Relaxed surfaces of Y2Cl3 (C2/m)

Miller indices refer to the conventional cell with roughly a = 15.0 Å, b = 3.8 Å, c = 10.0 Å, beta = 118.1°. A slab's termination, or an adsorbate's site, needn't be the most stable one. Unless it was free, the lattice is the bulk crystal's, which may come from another functional.

A (20-1) slab (12 Cl and 8 Y atoms), relaxed in r2SCAN+rVV10:
20
Lattice="3.8092 0 0 1.9046 9.3089 0 0 0 27.6826" pbc="T T F"
Cl 3.809 7.413 7.604
Cl 3.809 3.982 7.759
Y 1.905 5.738 8.661
Cl 3.809 0.807 8.834
Y 3.809 8.491 10.112
Y 3.809 3.135 10.359
Cl 1.905 1.499 11.625
Y 1.905 5.852 11.935
Cl 3.809 7.704 12.711
Cl 3.809 4.128 12.88
Cl 3.809 0.476 14.802
Cl 1.905 6.209 14.971
Y 3.809 8.061 15.748
Cl 1.905 3.105 16.058
Y 3.809 1.469 17.324
Y 1.905 5.422 17.571
Cl 3.809 3.797 18.849
Y 3.809 8.175 19.021
Cl 3.809 0.623 19.923
Cl 1.905 6.5 20.079

A (40-1) slab (18 Cl and 12 Y atoms), relaxed in r2SCAN+rVV10:
30
Lattice="3.8092 0 0 1.9046 17.8066 0 0 0 28.7301" pbc="T T F"
Cl 3.809 3.068 7.617
Cl 3.809 6.367 8.799
Y 1.905 4.423 9.143
Cl 3.809 17.438 9.162
Y 3.809 1.423 9.746
Cl 1.905 8.417 11.009
Cl 1.905 11.793 11.322
Y 3.809 6.412 11.537
Y 1.905 3.267 12.199
Cl 3.809 1.245 12.388
Cl 1.905 15.007 12.64
Y 3.809 13.042 12.856
Y 1.905 9.96 13.345
Cl 3.809 4.663 13.629
Cl 3.809 7.947 13.84
Cl 3.809 16.894 14.89
Cl 1.905 2.372 15.101
Y 1.905 14.882 15.385
Y 3.809 11.799 15.874
Cl 1.905 9.834 16.09
Cl 1.905 5.79 16.342
Y 3.809 3.767 16.532
Y 1.905 0.623 17.193
Cl 1.905 13.048 17.408
Cl 1.905 16.424 17.721
Y 1.905 5.612 18.984
Y 3.809 2.612 19.587
Cl 3.809 7.403 19.568
Cl 1.905 0.668 19.931
Cl 1.905 3.966 21.113

A (10-1) slab (18 Cl and 12 Y atoms), relaxed in r2SCAN+rVV10:
30
Lattice="3.8092 0 0 0 13.6266 0 0 0 31.9617" pbc="T T F"
Cl 1.905 12.475 7.938
Cl 0 2.552 8.586
Y 1.905 0.958 9.575
Y 0 11.553 9.767
Cl 1.905 9.602 9.915
Cl 1.905 1.824 12.106
Cl 1.905 7.511 12.519
Y 0 13.404 12.473
Y 1.905 10.275 12.58
Cl 0 4.63 12.877
Cl 1.905 12.457 14.189
Y 0 6.81 14.46
Cl 0 9.566 14.535
Y 1.905 3.679 14.598
Cl 0 1.69 14.859
Cl 0 7.462 17.103
Y 1.905 5.473 17.363
Cl 0 13.213 17.426
Y 0 2.342 17.501
Cl 1.905 10.322 17.772
Cl 0 4.522 19.085
Cl 1.905 1.641 19.443
Y 1.905 12.503 19.382
Y 0 9.375 19.488
Cl 1.905 7.328 19.855
Cl 1.905 13.176 22.047
Y 0 11.225 22.194
Y 1.905 8.194 22.387
Cl 0 6.6 23.376
Cl 1.905 10.304 24.024

A (20-3) slab (24 Cl and 16 Y atoms), relaxed in r2SCAN+rVV10:
40
Lattice="3.8092 0 0 -1.9046 19.9261 0 0 0 33.4407" pbc="T T F"
Cl 0 3.042 8.389
Cl 0 19.196 8.665
Y 1.905 1.721 9.719
Y 1.905 18.761 10.667
Cl 0 16.91 11.298
Cl 1.905 9.92 11.805
Cl 1.905 3.205 11.949
Cl 0 6.153 11.946
Y 0 1.306 12.821
Y 0 8.542 13.071
Y 0 18.227 13.712
Y 1.905 5.598 13.914
Cl 0 15.535 14.338
Cl 0 3.738 14.642
Cl 1.905 0.815 14.721
Cl 0 9.931 15.36
Cl 1.905 12.828 15.39
Cl 1.905 18.024 15.785
Y 1.905 8.015 16.152
Y 1.905 15.334 16.392
Y 0 5.019 17.049
Y 0 12.338 17.289
Cl 0 2.329 17.656
Cl 0 7.525 18.05
Cl 1.905 10.422 18.081
Cl 0 19.538 18.72
Cl 1.905 16.615 18.799
Cl 1.905 4.818 19.103
Y 0 14.755 19.526
Y 1.905 2.126 19.729
Y 1.905 11.811 20.37
Y 1.905 19.047 20.619
Cl 1.905 14.2 21.494
Cl 0 17.148 21.492
Cl 0 10.433 21.635
Cl 1.905 3.443 22.142
Y 0 1.592 22.774
Y 0 18.632 23.721
Cl 1.905 1.157 24.776
Cl 1.905 17.311 25.052

A (001) slab (12 Cl and 8 Y atoms), relaxed in r2SCAN+rVV10:
20
Lattice="3.8092 0 0 -1.9046 7.4946 0 0 0 33.2371" pbc="T T F"
Cl 0 3.645 7.888
Y 1.905 2.971 9.631
Cl 1.905 0.337 9.709
Cl 1.905 5.238 11.044
Y 0 0.731 11.718
Y 0 3.895 12.632
Cl 0 6.892 13.203
Cl 1.905 4.303 14.555
Y 1.905 1.616 14.778
Cl 0 6.948 16.514
Cl 0 2.322 16.723
Y 0 0.16 18.46
Cl 1.905 4.967 18.682
Cl 0 2.379 20.034
Y 0 5.376 20.605
Y 1.905 1.045 21.519
Cl 1.905 4.033 22.193
Cl 0 1.439 23.528
Y 1.905 6.299 23.606
Cl 0 5.625 25.349

A (20-1) slab (18 Cl and 12 Y atoms), relaxed in r2SCAN+rVV10 with the first 12 atoms held:
30
Lattice="3.8092 0 0 1.9046 9.3089 0 0 0 34.8149" pbc="T T F"
Cl 3.809 4.14 12.9
Cl 3.809 0.464 14.782
Cl 1.905 6.226 14.971
Y 3.809 8.065 15.767
Cl 1.905 3.114 15.999
Y 3.809 1.492 17.269
Y 1.905 5.414 17.546
Cl 3.809 3.792 18.816
Y 3.809 8.15 19.048
Cl 3.809 0.68 19.844
Cl 1.905 6.442 20.033
Cl 1.905 2.766 21.915
Cl 3.809 7.419 7.609
Cl 3.809 3.986 7.767
Y 1.905 5.743 8.667
Cl 3.809 0.814 8.84
Y 3.809 8.497 10.117
Y 3.809 3.142 10.369
Cl 1.905 1.505 11.632
Y 1.905 5.858 11.94
Cl 3.809 7.708 12.713
Cl 3.809 8.508 22.102
Y 3.809 1.048 22.875
Cl 3.809 5.401 23.183
Y 1.905 3.764 24.446
Y 3.809 7.718 24.698
Cl 1.905 6.092 25.974
Y 3.809 1.163 26.147
Cl 1.905 2.92 27.048
Cl 3.809 8.796 27.206
